Relaxed point defects in CaBe2N2 (I4/mcm)

Each is one defect in a periodic cell, named by the atoms that it adds and removes. Nearby atoms may have rearranged, and its site needn't be the most stable one. Unless it was free, the lattice is the bulk crystal's, which may come from another functional.

One N vacancy (Be40Ca20N39), relaxed in r2SCAN:
99
Lattice="8.2866 2.7622 -6.9563 -2.7622 8.2866 -6.9563 -2.7622 8.2866 6.9563" pbc="T T T"
Ca 5.525 11.042 -10.416
Be 0.706 8.978 -8.756
Be 2.078 11.753 -8.758
N 3.708 11.99 -8.75
N 6.462 7.352 -8.729
Be 4.828 7.59 -8.731
N 4.583 9.225 -8.744
N 1.826 10.116 -8.737
Be 3.461 10.355 -8.734
Be 3.457 15.878 -8.701
Ca 5.508 5.525 -6.979
Ca 2.773 8.279 -6.959
Ca 0.082 10.993 -7.031
Ca 2.768 13.805 -6.968
Be 6.229 3.467 -5.181
N 4.601 3.708 -5.177
N 1.833 4.585 -5.18
N 7.378 4.617 -5.173
Be 3.472 4.834 -5.186
Be 2.073 6.222 -5.185
N -1.838 6.455 -5.179
N 3.717 6.472 -5.188
N 0.93 7.339 -5.179
N 6.507 7.371 -5.176
Be -0.702 7.583 -5.182
Be 4.845 7.601 -5.193
Be 0.708 8.97 -5.181
N -0.925 9.249 -5.172
N 4.602 9.232 -5.185
N 1.843 10.086 -5.191
Be -2.071 10.311 -5.183
Be 3.468 10.355 -5.191
Be 2.043 11.721 -5.179
N 3.674 12.003 -5.192
N 0.844 12.79 -5.182
Be -0.755 13.053 -5.166
Be 4.821 13.12 -5.18
Be 0.644 14.452 -5.186
N -1.016 14.654 -5.181
N 1.783 15.6 -5.191
Be 3.44 15.865 -5.186
Be 2.053 17.26 -5.185
N 0.953 18.41 -5.185
Ca 2.758 2.775 -3.489
Ca 0.001 5.513 -3.492
Ca 5.527 5.544 -3.464
Ca 2.785 8.29 -3.488
Ca 2.769 13.813 -3.463
Ca 0.011 16.572 -3.47
Ca 0.06 10.99 -3.409
Ca -2.813 13.875 -3.405
N 1.834 0.945 -1.757
Be -0.693 3.463 -1.75
N 3.708 4.589 -1.768
Be 2.069 4.831 -1.753
Be -2.074 6.223 -1.791
Be 3.461 6.224 -1.773
N 1.828 6.467 -1.767
N -0.934 7.344 -1.768
N 4.587 7.352 -1.771
Be 0.706 7.597 -1.8
Be 4.833 8.985 -1.771
N 0.943 9.227 -1.78
N -1.818 10.107 -1.753
N 3.709 10.112 -1.759
Be -3.452 10.355 -1.766
Be 2.08 10.35 -1.756
Be -2.064 11.746 -1.795
Be 3.465 11.747 -1.769
N -3.703 11.991 -1.751
N 1.828 11.985 -1.779
N -0.936 12.871 -1.799
N 4.59 12.876 -1.769
Be 0.697 13.113 -1.784
Be -0.692 14.505 -1.781
N 0.943 14.747 -1.789
N -4.582 14.755 -1.759
N -1.821 15.635 -1.79
Be 0.701 2.071 -1.747
N 0.943 3.706 -1.743
Be -0.696 8.978 -1.748
Be -3.457 15.888 -1.741
Ca -0.047 5.607 -0.072
Ca -2.759 8.295 0.006
Ca 2.765 8.29 -0.019
Ca 5.514 11.028 -0.013
Ca -0.01 11.066 0.003
Ca -2.755 13.793 0.014
Be -0.724 3.455 1.768
Be -2.058 6.24 1.775
N -0.947 7.371 1.77
Be 0.683 7.572 1.779
Be -0.688 8.993 1.77
N 0.961 9.205 1.775
N -1.824 10.116 1.785
Be 2.078 10.352 1.774
Be -2.065 11.747 1.778
N -3.703 11.991 1.781
Ca -2.75 8.302 3.484
